Relaxed structures from a DFT study of these cases:
- pseudomorphic Co on Al(100)
- Co (P63/mmc)

They can include metastable forms and reference structures, such as a clean host or a free molecule. Learned potentials proposed many of the starting structures, and made any amorphous part.

Whole layers (Al9Co, net moment 0.4 μB), relaxed in PBEsol with the first 2 atoms held:
10
Lattice="2.8386 0 0 0 2.8386 0 0 0 38.2364" pbc="T T F"
Al 0 0 2.012
Al 1.419 1.419 4.02
Al 0 0 6.027
Al 1.419 1.419 8.029
Al 0 0 10.044
Al 1.419 1.419 12.043
Al 0 0 14.048
Al 1.419 1.419 16.094
Al 0 0 18.166
Co 1.419 1.419 19.385

Whole layers (Al9Co, net moment 0.4 μB), relaxed in rev-vdW-DF2 with the first 2 atoms held:
10
Lattice="2.8594 0 0 0 2.8594 0 0 0 38.5172" pbc="T T F"
Al 0 0 2.027
Al 1.43 1.43 4.049
Al 0 0 6.069
Al 1.43 1.43 8.085
Al 0 0 10.113
Al 1.43 1.43 12.127
Al 0 0 14.146
Al 1.43 1.43 16.212
Al 0 0 18.307
Co 1.43 1.43 19.523

Whole layers (Al9Co, net moment 0.9 μB), relaxed in RPBE with the first 2 atoms held:
10
Lattice="2.8748 0 0 0 2.8748 0 0 0 38.725" pbc="T T F"
Al 0 0 2.038
Al 1.437 1.437 4.071
Al 0 0 6.102
Al 1.437 1.437 8.128
Al 0 0 10.166
Al 1.437 1.437 12.192
Al 0 0 14.223
Al 1.437 1.437 16.29
Al 0 0 18.373
Co 1.437 1.437 19.686

Whole layers (Al9Co, net moment 1.7 μB), relaxed in r2SCAN+rVV10 with the first 2 atoms held:
10
Lattice="2.821 0 0 0 2.821 0 0 0 38" pbc="T T F"
Al 0 0 2
Al 1.411 1.411 3.995
Al 0.001 0.001 5.99
Al 1.412 1.412 7.977
Al 0.003 0.003 9.977
Al 1.414 1.414 11.968
Al 0.004 0.004 13.962
Al 1.416 1.416 15.993
Al 0.006 0.006 17.994
Co 1.417 1.417 19.515

Whole layers (Al9Co2, net moment 3.6 μB), relaxed in r2SCAN+rVV10 with the first 2 atoms held:
11
Lattice="2.821 0 0 0 2.821 0 0 0 38" pbc="T T F"
Al 0 0 2
Al 1.411 1.411 3.995
Al 0 0 5.993
Al 1.411 1.411 7.979
Al 0 0 9.98
Al 1.411 1.411 11.97
Al 0 0 13.955
Al 1.411 1.411 15.977
Al 0 0 18.024
Co 1.411 1.411 19.573
Co 0 0 20.825

Whole layers (Al9Co2, net moment 3.2 μB), relaxed in PBEsol with the first 2 atoms held:
11
Lattice="2.8386 0 0 0 2.8386 0 0 0 38.2364" pbc="T T F"
Al 0 0 2.012
Al 1.419 1.419 4.02
Al 0 0 6.023
Al 1.419 1.419 8.015
Al 0 0 10.021
Al 1.419 1.419 12.014
Al 0 0 14.005
Al 1.419 1.419 16.038
Al 0 0 18.103
Co 1.419 1.419 19.596
Co 0 0 20.831

Whole layers (Al9Co2, net moment 3.2 μB), relaxed in rev-vdW-DF2 with the first 2 atoms held:
11
Lattice="2.8594 0 0 0 2.8594 0 0 0 38.5172" pbc="T T F"
Al 0 0 2.027
Al 1.43 1.43 4.049
Al 0 0 6.065
Al 1.43 1.43 8.071
Al 0 0 10.089
Al 1.43 1.43 12.092
Al 0 0 14.094
Al 1.43 1.43 16.143
Al 0 0 18.223
Co 1.43 1.43 19.725
Co 0 0 20.979

Whole layers (Al9Co2, net moment 3.3 μB), relaxed in RPBE with the first 2 atoms held:
11
Lattice="2.8748 0 0 0 2.8748 0 0 0 38.725" pbc="T T F"
Al 0 0 2.038
Al 1.437 1.437 4.071
Al 0 0 6.101
Al 1.437 1.437 8.12
Al 0 0 10.151
Al 1.437 1.437 12.17
Al 0 0 14.185
Al 1.437 1.437 16.242
Al 0 0 18.334
Co 1.437 1.437 19.877
Co 0 0 21.182

Whole layers (Al9Co3, net moment 5.4 μB), relaxed in r2SCAN+rVV10 with the first 2 atoms held:
12
Lattice="2.821 0 0 0 2.821 0 0 0 38" pbc="T T F"
Al 0 0 2
Al 1.411 1.411 3.995
Al 0 0 5.987
Al 1.411 1.411 7.97
Al 0 0 9.967
Al 1.411 1.411 11.951
Al 0 0 13.939
Al 1.411 1.411 15.963
Al 0 0 17.994
Co 1.411 1.411 19.444
Co 0 0 20.873
Co 1.41 1.41 22.121

Whole layers (Al9Co3, net moment 4.6 μB), relaxed in PBEsol with the first 2 atoms held:
12
Lattice="2.8386 0 0 0 2.8386 0 0 0 38.2364" pbc="T T F"
Al 0 0 2.012
Al 1.419 1.419 4.02
Al 0 0 6.021
Al 1.419 1.419 8.014
Al 0 0 10.022
Al 1.419 1.419 12.016
Al 0 0 14.014
Al 1.419 1.419 16.054
Al 0 0 18.12
Co 1.419 1.419 19.508
Co 0 0 20.936
Co 1.419 1.419 22.099

Whole layers (Al9Co3, net moment 4.6 μB), relaxed in rev-vdW-DF2 with the first 2 atoms held:
12
Lattice="2.8594 0 0 0 2.8594 0 0 0 38.5172" pbc="T T F"
Al 0 0 2.027
Al 1.43 1.43 4.049
Al 0 0 6.064
Al 1.43 1.43 8.072
Al 0 0 10.095
Al 1.43 1.43 12.101
Al 0 0 14.114
Al 1.43 1.43 16.175
Al 0 0 18.26
Co 1.43 1.43 19.651
Co 0 0 21.102
Co 1.43 1.43 22.28

Whole layers (Al9Co3, net moment 4.9 μB), relaxed in RPBE with the first 2 atoms held:
12
Lattice="2.8748 0 0 0 2.8748 0 0 0 38.725" pbc="T T F"
Al 0 0 2.038
Al 1.437 1.437 4.071
Al 0 0 6.098
Al 1.437 1.437 8.117
Al 0 0 10.15
Al 1.437 1.437 12.168
Al 0 0 14.19
Al 1.437 1.437 16.256
Al 0 0 18.349
Co 1.437 1.437 19.787
Co 0 0 21.27
Co 1.437 1.437 22.515

Whole layers (Al9Co, net moment 0.8 μB), relaxed in r2SCAN+rVV10 with the first 2 atoms held:
10
Lattice="2.821 0 0 0 2.821 0 0 0 38" pbc="T T F"
Al 0 0 2
Al 1.411 1.411 3.995
Al 0 0 5.985
Al 1.411 1.411 7.977
Al 0.001 0.001 9.968
Al 1.412 1.412 11.951
Al 0.001 0.001 13.959
Al 1.412 1.412 15.996
Co 0.001 0.001 17.459
Al 1.412 1.412 18.779

Whole layers (Al9Co, net moment 0.5 μB), relaxed in PBEsol with the first 2 atoms held:
10
Lattice="2.8386 0 0 0 2.8386 0 0 0 38.2364" pbc="T T F"
Al 0 0 2.012
Al 1.419 1.419 4.02
Al 0 0 6.018
Al 1.419 1.419 8.021
Al 0 0 10.023
Al 1.419 1.419 12.011
Al 0 0 14.032
Al 1.419 1.419 16.081
Co 0 0 17.561
Al 1.419 1.419 18.864

Whole layers (Al9Co, net moment 0.5 μB), relaxed in rev-vdW-DF2 with the first 2 atoms held:
10
Lattice="2.8594 0 0 0 2.8594 0 0 0 38.5172" pbc="T T F"
Al 0 0 2.027
Al 1.43 1.43 4.049
Al 0 0 6.061
Al 1.43 1.43 8.078
Al 0 0 10.091
Al 1.43 1.43 12.09
Al 0 0 14.128
Al 1.43 1.43 16.191
Co 0 0 17.68
Al 1.43 1.43 18.989

Whole layers (Al9Co, net moment 0.6 μB), relaxed in RPBE with the first 2 atoms held:
10
Lattice="2.8748 0 0 0 2.8748 0 0 0 38.725" pbc="T T F"
Al 0 0 2.038
Al 1.437 1.437 4.071
Al 0 0 6.095
Al 1.438 1.438 8.122
Al 0 0 10.148
Al 1.438 1.438 12.16
Al 0 0 14.205
Al 1.438 1.438 16.283
Co 0 0 17.791
Al 1.438 1.438 19.123
